Relaxed crystal structures

Sr5V3O13 (P63/m), relaxed in HSE06:
{"group": "P6_3/m", "cell": {"a": 10.116, "c": 7.399}, "sites": [["Sr", "4f", "1/3", "2/3", 0.0015], ["Sr", "6h", 0.2485, 0.994, 0.25], ["V", "6h", 0.3995, 0.3674, 0.25], ["O", "6h", 0.3236, 0.4846, 0.25], ["O", "6h", 0.5945, 0.4661, 0.25], ["O", "12i", 0.3429, 0.2515, 0.0677], ["O", "2a", 0, 0, 0.25]]}

Sr2GaV2O9 (P21/m), relaxed in r2SCAN+U:
{"group": "P2_1/m", "cell": {"a": 7.57, "b": 6.05, "c": 8.778, "beta": 111.47}, "sites": [["Sr", "2e", 0.334, 0.75, 0.4159], ["Sr", "2e", 0.2711, 0.25, 0.7572], ["Ga", "2a", 0, 0, 0], ["V", "2e", 0.5577, 0.75, 0.8234], ["V", "2e", 0.9618, 0.75, 0.6621], ["O", "4f", 0.4902, 0.9739, 0.6986], ["O", "2e", 0.4493, 0.75, 0.9569], ["O", "2e", 0.81, 0.75, 0.9436], ["O", "2e", 0.7311, 0.75, 0.5457], ["O", "4f", 0.0144, 0.9904, 0.7837], ["O", "2e", 0.0798, 0.75, 0.5352], ["O", "2e", 0.175, 0.75, 0.0909]]}

Ba2GaV2O9 (P21/m), relaxed in r2SCAN+U:
{"group": "P2_1/m", "cell": {"a": 8.059, "b": 6.018, "c": 9.268, "beta": 113.32}, "sites": [["Ba", "2e", 0.317, 0.75, 0.4178], ["Ba", "2e", 0.2808, 0.25, 0.7639], ["Ga", "2a", 0, 0, 0], ["V", "2e", 0.574, 0.75, 0.8202], ["V", "2e", 0.9656, 0.75, 0.6748], ["O", "4f", 0.5081, 0.9739, 0.7001], ["O", "2e", 0.4625, 0.75, 0.9376], ["O", "2e", 0.8155, 0.75, 0.9419], ["O", "2e", 0.7495, 0.75, 0.5472], ["O", "4f", 0.006, 0.9919, 0.7909], ["O", "2e", 0.0954, 0.75, 0.5725], ["O", "2e", 0.1679, 0.75, 0.0815]]}

Sr2ScV2O9 (P21/m), relaxed in r2SCAN:
{"group": "P2_1/m", "cell": {"a": 7.452, "b": 6.348, "c": 8.836, "beta": 111.38}, "sites": [["Sr", "2e", 0.3433, 0.75, 0.4193], ["Sr", "2e", 0.2691, 0.25, 0.7562], ["Sc", "2a", 0, 0, 0], ["V", "2e", 0.5454, 0.75, 0.8244], ["V", "2e", 0.9596, 0.75, 0.652], ["O", "4f", 0.4818, 0.9648, 0.7008], ["O", "2e", 0.4375, 0.75, 0.9588], ["O", "2e", 0.7997, 0.75, 0.9488], ["O", "2e", 0.7234, 0.75, 0.5411], ["O", "4f", 0.0163, 0.9791, 0.7722], ["O", "2e", 0.0699, 0.75, 0.5189], ["O", "2e", 0.1904, 0.75, 0.1052]]}

Ca2AlV2O9 (P21/m), relaxed in r2SCAN+U:
{"group": "P2_1/m", "cell": {"a": 7.687, "b": 5.809, "c": 8.326, "beta": 110}, "sites": [["Ca", "2e", 0.345, 0.75, 0.4234], ["Ca", "2e", 0.2806, 0.25, 0.7411], ["Al", "2a", 0, 0, 0], ["V", "2e", 0.5835, 0.75, 0.8168], ["V", "2e", 0.9997, 0.75, 0.6741], ["O", "4f", 0.4959, 0.9826, 0.6875], ["O", "2e", 0.507, 0.75, 0.9778], ["O", "2e", 0.8329, 0.75, 0.907], ["O", "2e", 0.7726, 0.75, 0.5568], ["O", "4f", 0.0718, 0.9929, 0.8076], ["O", "2e", 0.1119, 0.75, 0.536], ["O", "2e", 0.1553, 0.75, 0.1152]]}
